Relaxed structures: P4/nmm SnO(001) on P63/mmc MoS2(0001)

3 cells of SnO(001) on 5 of MoS2(0001), with [110] along [1-100]; the film is strained by +2.4% and −1.5% in the plane and +0.3% along its normal. The learned potential PET-MAD placed the film on the substrate, for up to three pairs of terminations. DFT then relaxed up to 6 Å on each side of the interface, with the rest of the substrate held and the rest of the film rigid, and the same atoms of each slab alone.

The interface (20 Mo, 30 O, 40 S and 30 Sn atoms), relaxed in r2SCAN+rVV10:
120
Lattice="0 5.4989 0 -7.9369 -2.7494 0 0 0 60.48" pbc="T T F"
S -6.351 -1.832 6.862
S -4.763 0.918 6.862
S -1.589 0.918 6.862
S -3.176 3.667 6.862
S -0.001 3.667 6.862
Mo -4.764 -0.916 8.417
Mo -6.352 1.833 8.417
Mo -3.177 1.833 8.417
Mo -0.002 1.833 8.417
Mo -1.59 4.583 8.417
S -6.352 -1.831 9.973
S -4.764 0.918 9.973
S -1.589 0.918 9.973
S -3.177 3.668 9.973
S -0.002 3.668 9.973
S -4.762 -0.916 13.023
S -6.349 1.833 13.023
S -3.175 1.833 13.023
S 0 1.833 13.023
S -1.587 4.582 13.023
Mo -6.349 -1.833 14.579
Mo -4.762 0.916 14.579
Mo -1.587 0.916 14.579
Mo -3.175 3.666 14.579
Mo 0 3.666 14.579
S -4.762 -0.916 16.134
S -6.349 1.833 16.134
S -3.175 1.833 16.134
S 0 1.833 16.134
S -1.587 4.582 16.134
S -6.349 -1.833 19.224
S -4.762 0.916 19.224
S -1.587 0.916 19.224
S -3.175 3.666 19.224
S 0 3.666 19.224
Mo -4.762 -0.916 20.78
Mo -6.349 1.833 20.78
Mo -3.175 1.833 20.78
Mo 0 1.833 20.78
Mo -1.587 4.582 20.78
S -6.349 -1.833 22.336
S -4.762 0.916 22.336
S -1.587 0.916 22.336
S -3.175 3.666 22.336
S 0 3.666 22.336
S -7.93 -0.92 25.415
S -4.761 -0.92 25.414
S -6.346 1.826 25.417
S -3.173 1.832 25.413
S -1.582 4.581 25.413
Mo -6.346 -1.84 26.972
Mo -7.934 0.912 26.971
Mo -4.758 0.912 26.971
Mo -1.583 0.918 26.966
Mo -3.172 3.667 26.967
S -7.932 -0.924 28.526
S -4.76 -0.924 28.526
S -6.346 1.82 28.528
S -3.169 1.838 28.521
S -1.586 4.588 28.521
Sn -3.711 0.447 31.983
Sn -1.064 3.195 31.982
Sn -6.357 3.257 31.981
O -2.388 1.787 33.132
O -7.679 1.867 33.098
O -5.034 1.869 33.099
O -2.386 4.537 33.131
O -7.68 -0.882 33.164
O -5.033 -0.881 33.163
Sn -1.064 0.449 34.274
Sn -6.356 0.5 34.274
Sn -3.711 3.199 34.274
Sn -3.711 0.466 36.752
Sn -6.356 3.216 36.752
Sn -1.065 3.215 36.752
O -7.68 -0.911 37.899
O -5.035 -0.908 37.898
O -7.681 1.842 37.898
O -5.035 1.838 37.899
O -2.39 1.842 37.898
O -2.389 4.588 37.899
Sn -6.358 0.467 39.045
Sn -1.067 0.467 39.045
Sn -3.712 3.216 39.045
Sn -3.711 0.466 41.535
Sn -6.356 3.216 41.535
Sn -1.065 3.215 41.535
O -7.68 -0.911 42.682
O -5.035 -0.908 42.681
O -7.681 1.842 42.681
O -5.035 1.838 42.682
O -2.39 1.842 42.681
O -2.389 4.588 42.682
Sn -6.358 0.467 43.828
Sn -1.067 0.467 43.828
Sn -3.712 3.216 43.828
Sn -3.711 0.466 46.317
Sn -6.356 3.216 46.317
Sn -1.065 3.215 46.317
O -7.68 -0.911 47.465
O -5.035 -0.908 47.464
O -7.681 1.842 47.464
O -5.035 1.838 47.465
O -2.39 1.842 47.464
O -2.389 4.588 47.465
Sn -6.358 0.467 48.611
Sn -1.067 0.467 48.611
Sn -3.712 3.216 48.611
Sn -3.712 0.476 51.204
Sn -6.358 3.225 51.204
Sn -1.066 3.225 51.204
O -5.036 -0.901 52.349
O -7.682 1.848 52.349
O -2.391 1.849 52.349
O -7.683 -0.899 52.356
O -5.037 1.851 52.356
O -2.392 4.6 52.356
Sn -6.357 0.475 53.508
Sn -1.065 0.475 53.508
Sn -3.711 3.224 53.508

The strained slab of P4/nmm SnO(001) alone (30 O and 30 Sn atoms), relaxed in r2SCAN+rVV10:
60
Lattice="0 5.4989 0 -7.9369 -2.7494 0 0 0 35.84" pbc="T T F"
Sn -3.714 0.46 7.091
Sn -6.359 3.209 7.091
Sn -1.068 3.209 7.091
O -7.684 -0.916 8.247
O -5.038 -0.916 8.246
O -7.683 1.833 8.246
O -5.038 1.833 8.247
O -2.392 1.833 8.246
O -2.393 4.583 8.247
Sn -6.359 0.459 9.394
Sn -1.068 0.459 9.394
Sn -3.714 3.208 9.394
Sn -3.716 0.45 11.992
Sn -6.362 3.2 11.992
Sn -1.07 3.2 11.992
O -7.686 -0.927 13.14
O -5.04 -0.924 13.139
O -7.686 1.826 13.139
O -5.04 1.822 13.14
O -2.395 1.826 13.139
O -2.394 4.572 13.14
Sn -6.363 0.451 14.286
Sn -1.072 0.451 14.286
Sn -3.717 3.2 14.286
Sn -3.716 0.45 16.775
Sn -6.362 3.2 16.775
Sn -1.07 3.2 16.775
O -7.686 -0.927 17.923
O -5.04 -0.924 17.922
O -7.686 1.826 17.922
O -5.04 1.822 17.923
O -2.395 1.826 17.922
O -2.394 4.572 17.923
Sn -6.363 0.451 19.069
Sn -1.072 0.451 19.069
Sn -3.717 3.2 19.069
Sn -3.716 0.45 21.558
Sn -6.362 3.2 21.558
Sn -1.07 3.2 21.558
O -7.686 -0.927 22.706
O -5.04 -0.924 22.705
O -7.686 1.826 22.705
O -5.04 1.822 22.706
O -2.395 1.826 22.705
O -2.394 4.572 22.706
Sn -6.363 0.451 23.852
Sn -1.072 0.451 23.852
Sn -3.717 3.2 23.852
Sn -3.717 0.46 26.445
Sn -6.363 3.21 26.445
Sn -1.072 3.21 26.445
O -7.688 -0.915 27.597
O -5.042 -0.917 27.59
O -7.687 1.833 27.59
O -5.043 1.835 27.597
O -2.396 1.833 27.59
O -2.397 4.584 27.597
Sn -6.362 0.459 28.749
Sn -1.071 0.459 28.749
Sn -3.716 3.208 28.749
